Relaxed structures from a DFT study of interstitial F at the threading screw (c-type) dislocation in GaN (P63mc)

They can include metastable forms and reference structures, such as a clean host or a free molecule. Learned potentials proposed many of the starting structures, and made any amorphous part.

The defect in the dipole's cell (FGa336N336, charge -1), relaxed in r2SCAN:
673
Lattice="17.5781 -19.2567 2.5678 20.6375 19.2567 -2.5087 0 0 10.3674" pbc="T T T"
N 16.965 10.534 -1.314
N 23.307 10.58 -1.306
N 15.38 13.297 -1.339
N 24.9 13.333 -1.291
N 20.137 10.556 -1.232
N 18.55 13.313 -1.162
N 21.725 13.33 -1.15
N 23.302 16.094 -0.982
Ga 13.745 8.7 -0.894
Ga 26.52 8.732 -0.907
N 20.126 16.084 -0.928
Ga 15.345 11.448 -0.763
Ga 24.888 6.03 -0.7
Ga 16.937 8.701 -0.667
Ga 23.315 8.745 -0.674
Ga 24.926 11.479 -0.736
Ga 15.337 5.95 -0.648
Ga 20.129 8.72 -0.593
Ga 18.535 11.46 -0.597
Ga 21.728 11.477 -0.59
Ga 18.532 5.963 -0.507
Ga 21.719 5.983 -0.524
Ga 16.939 14.207 -0.53
Ga 23.326 14.223 -0.503
Ga 23.301 3.248 -0.379
Ga 20.131 14.215 -0.44
Ga 16.943 3.213 -0.326
Ga 20.128 3.225 -0.289
N 4.26 3.246 -0.247
Ga 18.524 16.956 -0.211
Ga 21.713 16.965 -0.211
Ga 12.195 0.462 0.024
Ga 15.374 0.466 -0.008
Ga 18.548 0.469 -0.001
Ga 21.705 0.484 -0.001
N 32.844 3.219 -0.032
N 7.5 3.234 0.065
N 9.267 0.389 0.238
Ga 2.644 2.292 0.236
Ga 23.365 -2.266 0.371
Ga 5.834 2.289 0.358
Ga 34.482 2.27 0.379
N 31.231 5.957 0.441
N 28.238 -3.186 0.538
Ga 13.821 -2.287 0.479
N 9.053 5.955 0.514
Ga 26.549 -2.253 0.599
Ga 31.294 2.26 0.611
N 29.603 3.192 0.556
N 10.618 8.709 0.716
N 29.656 8.727 0.714
Ga 24.975 -5.008 0.796
N 8.951 -3.148 0.775
N 10.739 3.217 0.816
Ga 32.874 5.009 0.825
N 29.782 -5.952 0.864
N 7.433 -5.925 0.914
Ga 12.243 -5.028 0.903
Ga 10.635 -2.246 0.937
Ga 9.052 2.387 0.879
Ga 7.395 5.036 0.881
N 28.065 5.958 0.891
N 12.218 5.947 0.985
N 26.484 8.731 1.049
Ga 10.651 -7.775 1.13
Ga 26.565 -7.774 1.103
N 13.789 8.699 1.061
Ga 28.136 -4.991 1.237
Ga 8.984 7.784 1.164
N 15.387 11.445 1.188
N 24.9 11.497 1.219
N 5.821 -3.164 1.317
N 31.363 -3.171 1.256
N 26.482 3.178 1.271
Ga 29.712 4.995 1.263
N 15.365 5.921 1.309
N 24.888 5.966 1.252
N 16.959 8.688 1.286
N 23.305 8.729 1.279
Ga 9.066 -4.987 1.358
N 13.794 3.138 1.444
Ga 10.58 5.026 1.402
N 18.542 5.934 1.447
N 21.718 5.951 1.431
N 20.132 8.709 1.36
N 18.551 11.464 1.356
N 21.723 11.483 1.363
N 16.979 14.226 1.422
Ga 7.48 -7.772 1.488
Ga 29.734 -7.788 1.484
N 29.597 -0.318 1.464
N 28.242 0.326 1.467
Ga 28.114 7.792 1.517
N 20.142 14.236 1.512
N 23.315 14.252 1.452
N 34.525 -3.175 1.562
N 16.962 3.166 1.63
N 23.32 3.183 1.58
Ga 12.16 7.789 1.555
N 7.168 -0.372 1.666
N 20.14 3.179 1.667
Ga 13.754 10.537 1.679
Ga 26.524 10.562 1.704
N 18.563 16.992 1.74
N 21.727 17.001 1.742
Ga 31.325 -5.051 1.757
Ga 5.881 -5.032 1.784
Ga 29.696 -2.293 1.756
N 4.175 -0.39 1.811
Ga 28.15 2.299 1.767
Ga 26.521 5.057 1.779
Ga 24.925 7.815 1.831
Ga 7.402 -2.253 1.89
N 1.039 -0.41 1.864
N 32.885 -0.398 1.878
N 36.083 -0.415 1.94
N 15.404 0.394 1.947
N 24.957 0.406 1.883
Ga 13.746 5.028 1.878
Ga 15.343 7.782 1.856
Ga 16.95 10.527 1.915
Ga 23.333 10.563 1.924
Ga 15.368 13.265 1.886
Ga 24.934 13.316 1.936
N 12.248 0.292 1.978
N 18.573 0.417 1.954
N 21.756 0.423 1.952
Ga 18.541 7.789 2.004
Ga 21.734 7.804 1.996
Ga 20.14 10.547 1.998
Ga 12.225 2.22 2.06
Ga 16.944 5.04 2.101
Ga 23.33 5.056 2.06
Ga 18.546 13.287 2.068
Ga 21.738 13.303 2.079
Ga 4.257 -2.279 2.193
Ga 32.908 -2.298 2.224
Ga 24.939 2.305 2.237
N 2.627 2.353 2.192
Ga 20.139 5.049 2.155
Ga 23.333 16.056 2.245
N 15.422 -16.022 2.301
N 18.627 -16.017 2.252
N 17.009 -2.341 2.273
N 20.199 -2.331 2.252
N 23.406 -2.332 2.328
Ga 8.808 0.343 2.313
Ga 15.374 2.287 2.319
N 34.441 2.34 2.337
N 5.809 2.381 2.307
Ga 20.141 16.041 2.301
N 13.833 -2.364 2.43
Ga 18.556 2.298 2.391
Ga 21.744 2.307 2.376
N 17.009 -13.287 2.498
N 20.219 -13.281 2.512
N 18.609 -5.076 2.481
N 21.809 -5.067 2.534
N 13.795 -13.294 2.637
N 18.61 -10.549 2.605
N 17.008 -7.817 2.626
N 20.212 -7.809 2.618
N 15.415 -5.085 2.579
N 26.645 -2.388 2.556
Ga 2.612 0.464 2.596
Ga 5.724 0.475 2.588
N 31.201 2.397 2.568
N 23.43 -13.283 2.698
N 15.403 -10.557 2.675
N 21.818 -10.543 2.689
Ga 16.996 -0.457 2.695
Ga 26.545 -0.481 2.665
Ga 20.171 -0.449 2.691
Ga 23.362 -0.437 2.706
Ga 34.482 0.442 2.702
Ga 31.301 0.487 2.668
Ga 37.667 0.454 2.677
Ga 17.031 -16.97 2.804
N 13.81 -7.821 2.786
N 23.415 -7.799 2.764
N 25.011 -5.052 2.751
Ga 13.841 -0.462 2.752
N 8.964 2.269 2.834
N 7.422 5.061 2.834
N 32.84 5.059 2.781
N 12.198 -10.544 2.893
N 25.02 -10.541 2.929
N 12.231 -5.094 2.855
N 10.68 -2.422 2.896
Ga 18.611 -3.205 2.972
Ga 21.8 -3.19 3.008
Ga 4.207 3.215 2.98
Ga 15.422 -14.227 3.117
Ga 18.612 -14.218 3.059
N 10.61 -7.775 3.087
N 26.61 -7.78 3.06
Ga 15.44 -3.215 3.062
Ga 10.718 -0.537 3.108
N 9.029 7.765 3.122
Ga 21.798 -14.215 3.151
Ga 17.016 -11.473 3.232
Ga 20.204 -11.463 3.242
Ga 17.025 -5.966 3.199
Ga 20.207 -5.952 3.181
N 28.225 -5.019 3.201
Ga 25.008 -3.161 3.195
Ga 32.839 3.165 3.212
N 29.624 5.027 3.228
Ga 15.428 -8.727 3.334
Ga 18.613 -8.714 3.255
Ga 21.798 -8.704 3.328
Ga 23.393 -5.938 3.318
N 9.013 -4.993 3.319
Ga 7.379 3.181 3.276
Ga 13.825 -11.479 3.373
Ga 23.387 -11.46 3.41
N 7.435 -7.756 3.445
N 29.787 -7.793 3.44
Ga 13.851 -5.981 3.377
Ga 12.302 -3.245 3.361
N 10.623 4.97 3.364
N 12.2 7.748 3.513
N 28.065 7.801 3.473
Ga 12.237 -8.715 3.558
Ga 24.98 -8.699 3.552
Ga 26.571 -5.925 3.635
N 13.792 10.514 3.636
Ga 10.647 -11.482 3.657
Ga 10.656 -5.94 3.72
N 31.408 -5.058 3.704
N 5.85 -4.981 3.742
N 29.939 -2.268 3.668
N 27.907 2.274 3.679
N 26.441 5.064 3.725
Ga 8.977 5.926 3.738
Ga 31.279 5.929 3.669
N 26.489 10.568 3.659
Ga 28.252 -3.188 3.824
N 7.436 -2.171 3.849
Ga 29.592 3.193 3.842
N 13.789 4.984 3.836
N 15.374 7.758 3.811
N 24.887 7.818 3.782
N 15.418 13.246 3.836
Ga 9.064 -8.703 3.887
Ga 28.149 -8.707 3.896
N 21.721 7.795 3.948
Ga 10.568 8.696 3.943
Ga 29.701 8.713 3.94
N 16.98 10.514 3.867
N 23.313 10.57 3.877
N 24.903 13.33 3.892
Ga 9.084 -3.169 3.979
N 12.236 2.175 4.005
Ga 10.562 3.137 4.008
N 23.292 5.036 4.012
N 18.553 7.772 3.956
N 20.144 10.548 3.951
N 18.564 13.301 4.021
N 21.732 13.324 4.033
Ga 29.751 -5.964 4.091
Ga 7.481 -5.935 4.141
N 4.265 -2.232 4.149
N 16.958 5.009 4.055
N 20.13 5.024 4.107
Ga 28.097 5.97 4.119
N 32.994 -2.257 4.172
N 24.853 2.262 4.186
Ga 12.149 5.93 4.213
N 23.309 16.091 4.201
N 15.372 2.244 4.273
N 18.543 2.262 4.344
N 21.707 2.271 4.326
Ga 13.747 8.689 4.29
Ga 26.519 8.728 4.277
N 20.142 16.077 4.255
Ga 15.362 11.417 4.419
Ga 24.928 11.476 4.447
Ga 31.375 -3.261 4.502
Ga 5.904 -3.178 4.542
N 2.667 0.505 4.546
N 5.861 0.539 4.52
Ga 26.472 3.267 4.519
Ga 15.339 5.945 4.536
Ga 24.903 5.999 4.477
Ga 16.944 8.689 4.517
Ga 23.322 8.734 4.507
N 26.318 -0.592 4.565
N 16.961 -0.496 4.648
N 20.132 -0.49 4.641
N 23.279 -0.491 4.647
N 34.566 0.496 4.643
N 37.711 0.497 4.626
N 31.525 0.595 4.567
Ga 20.134 8.713 4.59
Ga 18.543 11.451 4.585
Ga 21.733 11.471 4.592
Ga 16.952 14.191 4.649
N 13.768 -0.513 4.707
Ga 13.736 3.199 4.667
Ga 18.536 5.958 4.677
Ga 21.726 5.974 4.66
Ga 20.138 14.209 4.742
Ga 23.33 14.221 4.68
N 17.012 -16.916 4.761
Ga 34.535 -3.226 4.793
Ga 29.942 -0.494 4.82
Ga 27.9 0.5 4.823
Ga 23.314 3.231 4.811
N 18.59 -3.233 4.927
Ga 7.514 -0.403 4.904
N 4.259 3.245 4.937
Ga 16.944 3.21 4.858
Ga 20.132 3.221 4.896
N 18.608 -14.173 5.014
N 15.386 -3.238 5.018
N 21.795 -3.23 4.963
Ga 4.272 -0.449 5.045
Ga 18.543 16.953 4.966
Ga 21.722 16.964 4.971
N 15.405 -14.183 5.072
N 21.805 -14.164 5.104
N 20.208 -5.968 5.135
Ga 1.081 -0.46 5.091
Ga 32.965 -0.475 5.136
N 10.466 -0.408 5.088
Ga 24.882 0.479 5.142
N 17.006 -11.445 5.186
N 20.21 -11.437 5.195
N 18.609 -8.706 5.208
N 17.001 -5.973 5.153
N 25.015 -3.234 5.155
Ga 36.128 -0.471 5.164
Ga 12.195 0.461 5.207
Ga 15.375 0.464 5.175
Ga 18.552 0.467 5.18
Ga 21.718 0.476 5.176
N 7.5 3.234 5.248
N 32.83 3.237 5.172
N 13.801 -11.452 5.328
N 15.403 -8.712 5.288
N 21.815 -8.705 5.282
N 13.794 -5.969 5.333
N 23.418 -5.968 5.275
N 12.165 -3.211 5.324
N 23.413 -11.446 5.364
N 9.268 0.389 5.42
Ga 2.643 2.291 5.419
Ga 15.412 -16.064 5.529
Ga 18.605 -16.049 5.481
N 12.198 -8.708 5.514
N 25.017 -8.716 5.509
Ga 17.001 -2.289 5.502
Ga 20.187 -2.283 5.48
Ga 5.834 2.289 5.541
N 10.605 -11.47 5.614
N 26.625 -5.963 5.593
Ga 23.38 -2.265 5.55
Ga 34.468 2.268 5.558
N 31.223 5.966 5.627
Ga 17.009 -13.306 5.727
Ga 20.195 -13.294 5.741
N 10.592 -5.939 5.678
Ga 18.607 -5.039 5.71
Ga 13.822 -2.287 5.662
N 9.052 5.954 5.697
Ga 18.605 -10.547 5.835
N 9.021 -8.701 5.843
Ga 20.202 -7.789 5.847
Ga 15.423 -5.044 5.809
Ga 21.796 -5.03 5.761
N 28.285 -3.206 5.761
Ga 26.585 -2.26 5.803
Ga 31.259 2.265 5.815
N 29.558 3.211 5.779
Ga 13.82 -13.317 5.865
Ga 23.378 -13.298 5.924
Ga 15.418 -10.556 5.905
Ga 21.793 -10.541 5.918
N 28.194 -8.737 5.853
Ga 17.015 -7.797 5.856
N 10.617 8.707 5.9
N 29.657 8.738 5.896
Ga 13.83 -7.799 6.016
Ga 23.389 -7.784 5.993
N 29.795 -5.988 6.046
Ga 24.98 -5.019 5.98
N 8.952 -3.148 5.958
N 10.739 3.217 6
Ga 32.869 5.021 6.009
Ga 12.234 -10.556 6.12
N 7.434 -5.926 6.097
Ga 12.243 -5.028 6.086
Ga 10.636 -2.246 6.12
Ga 9.051 2.387 6.062
Ga 7.394 5.035 6.065
N 28.052 5.993 6.074
Ga 24.978 -10.549 6.156
N 12.216 5.947 6.169
N 13.787 8.696 6.246
N 26.479 8.746 6.233
Ga 10.65 -7.777 6.313
Ga 26.567 -7.781 6.286
Ga 8.983 7.783 6.348
Ga 28.157 -5.012 6.42
N 31.453 -3.311 6.446
Ga 29.69 5.016 6.446
N 24.85 6.017 6.428
N 15.394 11.424 6.373
N 24.898 11.504 6.403
Ga 9.066 -4.988 6.542
N 5.824 -3.165 6.501
N 26.392 3.32 6.462
N 15.362 5.921 6.492
N 16.959 8.682 6.471
N 20.127 8.711 6.543
N 23.291 8.748 6.46
N 18.552 11.46 6.539
N 21.719 11.49 6.546
N 13.791 3.139 6.628
Ga 10.579 5.026 6.586
N 18.538 5.935 6.631
N 21.706 5.961 6.614
N 16.982 14.211 6.606
N 23.314 14.255 6.635
Ga 7.48 -7.774 6.671
Ga 29.735 -7.811 6.668
N 34.561 -3.198 6.746
N 30.251 -0.596 6.658
N 27.577 0.609 6.657
Ga 12.158 7.788 6.74
Ga 28.113 7.815 6.702
N 20.142 14.236 6.696
N 7.17 -0.372 6.849
N 16.955 3.167 6.814
N 23.285 3.205 6.764
Ga 31.364 -5.129 6.932
Ga 29.868 -2.323 6.941
N 20.125 3.185 6.85
Ga 13.752 10.534 6.863
Ga 26.523 10.572 6.889
N 18.565 16.99 6.923
N 21.727 17.002 6.926
Ga 5.883 -5.033 6.967
N 1.063 -0.412 7.045
N 4.184 -0.391 6.994
Ga 27.978 2.33 6.951
Ga 26.483 5.136 6.955
Ga 15.341 7.781 7.039
Ga 24.909 7.846 7.013
Ga 7.404 -2.254 7.073
N 33.058 -0.41 7.081
N 36.149 -0.421 7.118
N 15.395 0.395 7.13
N 18.549 0.418 7.135
N 21.689 0.428 7.13
N 24.781 0.418 7.087
Ga 13.744 5.028 7.062
Ga 16.954 10.518 7.101
Ga 23.327 10.574 7.108
Ga 15.382 13.234 7.076
Ga 24.933 13.321 7.121
N 12.244 0.292 7.162
Ga 12.222 2.22 7.243
Ga 23.319 5.072 7.239
Ga 18.54 7.788 7.188
Ga 21.729 7.812 7.178
Ga 20.14 10.548 7.182
Ga 16.94 5.041 7.285
Ga 20.133 5.053 7.338
Ga 18.551 13.282 7.251
Ga 21.737 13.306 7.263
N 18.625 -16.018 7.436
Ga 4.261 -2.28 7.376
N 20.186 -2.333 7.437
Ga 32.938 -2.312 7.375
Ga 24.909 2.317 7.387
N 2.633 2.354 7.376
Ga 23.333 16.057 7.429
N 15.415 -16.023 7.484
N 17.003 -2.341 7.457
N 23.377 -2.336 7.51
Ga 8.809 0.344 7.495
Ga 15.369 2.287 7.503
N 34.47 2.343 7.518
N 5.813 2.382 7.49
Ga 20.143 16.04 7.484
N 13.831 -2.363 7.614
Ga 18.546 2.299 7.573
Ga 21.726 2.309 7.553
N 17.007 -13.288 7.681
N 20.218 -13.282 7.696
N 18.606 -5.078 7.664
N 21.803 -5.074 7.716
N 13.795 -13.288 7.821
N 18.609 -10.55 7.788
N 17.008 -7.818 7.809
N 20.21 -7.812 7.801
N 15.414 -5.085 7.762
N 26.611 -2.322 7.774
Ga 26.459 -0.374 7.787
Ga 31.381 0.377 7.787
Ga 2.626 0.465 7.78
Ga 5.729 0.476 7.772
N 31.235 2.329 7.786
N 23.429 -13.284 7.881
N 15.403 -10.555 7.859
N 21.817 -10.544 7.872
N 23.413 -7.8 7.948
N 25.007 -5.051 7.935
Ga 13.836 -0.462 7.936
Ga 16.983 -0.457 7.879
Ga 20.135 -0.45 7.874
Ga 23.272 -0.44 7.881
Ga 34.569 0.445 7.877
Ga 37.703 0.455 7.86
Ga 17.027 -16.971 7.987
N 13.81 -7.82 7.97
N 12.231 -5.093 8.038
N 8.966 2.27 8.018
N 7.423 5.063 8.018
N 32.843 5.057 7.965
N 12.198 -10.541 8.077
N 25.019 -10.543 8.113
N 10.679 -2.422 8.08
Ga 18.611 -14.219 8.243
N 26.607 -7.783 8.244
Ga 15.436 -3.216 8.246
Ga 18.603 -3.208 8.156
Ga 21.784 -3.199 8.189
Ga 4.21 3.217 8.164
Ga 15.418 -14.227 8.299
Ga 21.797 -14.216 8.335
N 10.61 -7.771 8.27
Ga 10.717 -0.536 8.293
N 9.03 7.769 8.306
Ga 17.015 -11.473 8.415
Ga 20.203 -11.464 8.425
Ga 18.612 -8.716 8.438
Ga 17.022 -5.967 8.383
Ga 20.203 -5.957 8.365
N 28.217 -5.027 8.381
Ga 24.985 -3.153 8.355
Ga 32.861 3.156 8.371
N 29.631 5.034 8.407
Ga 15.427 -8.726 8.518
Ga 21.797 -8.705 8.511
Ga 23.39 -5.939 8.501
N 9.013 -4.991 8.503
Ga 12.3 -3.245 8.545
Ga 7.381 3.182 8.461
N 10.624 4.972 8.547
Ga 13.825 -11.476 8.557
Ga 23.387 -11.461 8.594
N 7.435 -7.75 8.628
N 29.783 -7.799 8.626
Ga 13.85 -5.981 8.561
Ga 12.236 -8.713 8.742
Ga 24.978 -8.7 8.736
N 12.199 7.754 8.697
N 28.068 7.807 8.659
Ga 10.645 -11.476 8.84
Ga 26.563 -5.928 8.814
Ga 31.286 5.931 8.848
N 13.786 10.53 8.818
N 26.488 10.572 8.844
Ga 10.656 -5.938 8.903
N 31.425 -5.124 8.889
N 5.849 -4.978 8.925
Ga 28.197 -3.182 8.948
N 29.96 -2.411 8.913
F 28.918 0 8.881
N 27.886 2.416 8.924
N 26.423 5.131 8.911
Ga 8.978 5.929 8.922
N 7.435 -2.17 9.033
Ga 29.648 3.188 8.966
N 13.789 4.986 9.019
N 15.371 7.764 8.995
N 24.877 7.841 8.967
Ga 9.065 -8.696 9.07
Ga 28.145 -8.71 9.081
N 18.546 7.781 9.141
N 21.716 7.804 9.132
Ga 10.569 8.703 9.127
Ga 29.704 8.716 9.125
Ga 9.083 -3.167 9.163
N 12.237 2.176 9.188
Ga 10.563 3.139 9.192
N 16.956 5.012 9.239
N 23.287 5.054 9.196
Ga 29.74 -5.968 9.275
Ga 7.481 -5.931 9.325
N 33.002 -2.293 9.343
N 4.265 -2.231 9.333
N 20.126 5.03 9.291
Ga 28.108 5.974 9.303
N 24.844 2.3 9.355
Ga 12.149 5.934 9.396
N 15.372 2.245 9.456
N 18.542 2.263 9.528
N 21.703 2.275 9.51
Ga 31.426 -3.36 9.675
Ga 5.904 -3.176 9.726
N 2.667 0.506 9.732
N 5.861 0.539 9.704
Ga 26.421 3.366 9.691
N 16.959 -0.496 9.834
N 20.128 -0.489 9.829
N 23.261 -0.492 9.838
N 26.354 -0.463 9.779
N 31.486 0.466 9.779
N 34.581 0.498 9.834
N 37.714 0.496 9.814
N 17.025 -16.914 9.945
N 13.768 -0.512 9.892
Ga 13.736 3.2 9.851
Ga 34.546 -3.241 9.97
Ga 30.15 -0.811 9.978
Ga 27.691 0.814 9.983
N 18.587 -3.234 10.111
N 21.788 -3.23 10.147
Ga 7.513 -0.403 10.089
N 18.611 -14.17 10.197
N 15.385 -3.238 10.202
Ga 4.273 -0.449 10.23
N 15.411 -14.177 10.255
N 21.807 -14.162 10.288
N 17.001 -5.973 10.337
N 20.207 -5.968 10.319
N 25.001 -3.215 10.319
Ga 1.084 -0.461 10.278
Ga 33.022 -0.506 10.283
N 10.466 -0.408 10.273
Ga 24.821 0.512 10.289
N 17.008 -11.442 10.369
N 20.212 -11.435 10.378
N 18.609 -8.705 10.392
Ga 36.139 -0.478 10.354
N 13.802 -11.452 10.513
N 23.414 -11.444 10.548
N 15.403 -8.711 10.472
N 21.816 -8.702 10.466
N 13.794 -5.969 10.517
N 23.418 -5.961 10.458
N 12.165 -3.21 10.508
Ga 15.428 -16.055 10.71
Ga 18.613 -16.046 10.664
N 12.198 -8.707 10.698
N 25.018 -8.712 10.693
Ga 16.999 -2.288 10.686
Ga 20.182 -2.283 10.664
N 10.607 -11.467 10.798
N 26.618 -5.953 10.775
Ga 17.013 -13.302 10.911
Ga 20.198 -13.292 10.925
N 10.591 -5.938 10.862
Ga 18.605 -5.039 10.895
Ga 21.792 -5.03 10.947
Ga 13.823 -13.318 11.047
Ga 18.607 -10.545 11.018
N 9.021 -8.698 11.027
N 28.194 -8.725 11.038
Ga 17.015 -7.797 11.04
Ga 20.202 -7.788 11.032
Ga 15.422 -5.044 10.993
Ga 23.379 -13.296 11.108
Ga 15.419 -10.556 11.089
Ga 21.794 -10.539 11.102
Ga 13.83 -7.799 11.2
Ga 23.39 -7.78 11.177
Ga 12.235 -10.555 11.304
Ga 24.979 -10.546 11.34
